Relaxed structures: Fm-3m KCl(110) on P-4m2 CdZnTe2(100) [zincblende (110)]

1 cell of KCl(110) on 1 of CdZnTe2(100), with [1-10] along [010]; the film is strained by +2.2% and +0.4% in the plane and −0.5% along its normal. The learned potential PET-MAD placed the film on the substrate, for up to three pairs of terminations. DFT then relaxed up to 6 Å on each side of the interface, with the rest of the substrate held and the rest of the film rigid, and the same atoms of each slab alone.

The interface (5 Cd, 9 Cl, 9 K, 10 Te and 5 Zn atoms), relaxed in r2SCAN+rVV10:
38
Lattice="4.4305 0 0 0 6.3806 0 0 0 53.76" pbc="T T F"
Te 4.429 1.645 6.84
Zn 2.212 2.778 7.629
Cd 0.002 0.088 9.184
Te 2.215 4.718 9.353
Te 0 1.727 11.508
Zn 2.215 3.19 11.508
Cd 0 0 13.724
Te 2.215 4.653 13.724
Te 0 1.727 15.939
Zn 2.215 3.19 15.939
Cd 0 0 18.154
Te 2.215 4.653 18.154
Te 0 1.727 20.369
Zn 2.215 3.19 20.369
Cd 0.012 0.019 22.603
Te 2.225 4.674 22.553
Te 0.009 1.76 24.806
Zn 2.224 3.235 24.769
Cd 0.014 6.262 26.846
Te 2.228 4.578 26.992
Cl 0.013 0.651 29.397
K 0.011 3.711 29.514
K 2.229 0.561 31.567
Cl 2.23 3.757 31.644
Cl 0.015 0.567 33.766
K 0.021 3.763 33.831
K 2.234 0.565 35.993
Cl 2.234 3.756 35.993
Cl 0.019 0.565 38.188
K 0.019 3.756 38.188
K 2.234 0.565 40.384
Cl 2.234 3.756 40.384
Cl 0.019 0.565 42.579
K 0.019 3.756 42.579
K 2.238 0.568 44.814
Cl 2.233 3.756 44.804
Cl 0.026 0.561 46.92
K 0.015 3.754 46.866

The strained slab of Fm-3m KCl(110) alone (9 Cl and 9 K atoms), relaxed in r2SCAN+rVV10:
18
Lattice="4.4305 0 0 0 6.3806 0 0 0 30.72" pbc="T T F"
Cl 0.023 0.559 6.628
K 0.018 3.743 6.699
K 2.237 0.564 8.732
Cl 2.234 3.754 8.77
Cl 0.021 0.567 10.973
K 0.02 3.756 10.993
K 2.234 0.565 13.165
Cl 2.234 3.756 13.165
Cl 0.019 0.565 15.36
K 0.019 3.756 15.36
K 2.234 0.565 17.556
Cl 2.234 3.756 17.556
Cl 0.019 0.565 19.751
K 0.019 3.756 19.751
K 2.238 0.568 21.986
Cl 2.233 3.756 21.976
K 0.015 3.754 24.038
Cl 0.026 0.561 24.092

The interface (5 Cd, 9 Cl, 9 K, 10 Te and 5 Zn atoms), relaxed in r2SCAN+rVV10:
38
Lattice="4.4305 0 0 0 6.3806 0 0 0 53.76" pbc="T T F"
Te 2.211 4.465 6.984
Cd 4.427 5.92 7.703
Te 4.428 1.747 9.349
Zn 2.213 3.23 9.289
Cd 0 0 11.553
Te 2.215 4.653 11.553
Te 0 1.727 13.768
Zn 2.215 3.19 13.768
Cd 0 0 15.983
Te 2.215 4.653 15.983
Te 0 1.727 18.198
Zn 2.215 3.19 18.198
Cd 0 0 20.414
Te 2.215 4.653 20.414
Te 0.001 1.729 22.622
Zn 2.216 3.186 22.621
Cd 0.004 0.025 24.846
Te 2.219 4.685 24.819
Zn 2.219 3.078 26.881
Te 0.004 1.658 27.097
Cl 2.22 3.993 29.176
K 2.22 0.63 29.466
K 0.006 3.843 31.374
Cl 0.005 0.661 31.58
Cl 2.22 3.858 33.62
K 2.22 0.667 33.707
Cl 0.005 0.674 35.855
K 0.005 3.864 35.855
K 2.22 0.674 38.05
Cl 2.22 3.864 38.05
Cl 0.005 0.674 40.245
K 0.005 3.864 40.245
K 2.22 0.674 42.441
Cl 2.22 3.864 42.441
Cl 0.004 0.674 44.666
K 0.009 3.867 44.676
K 2.217 0.672 46.728
Cl 2.228 3.86 46.782
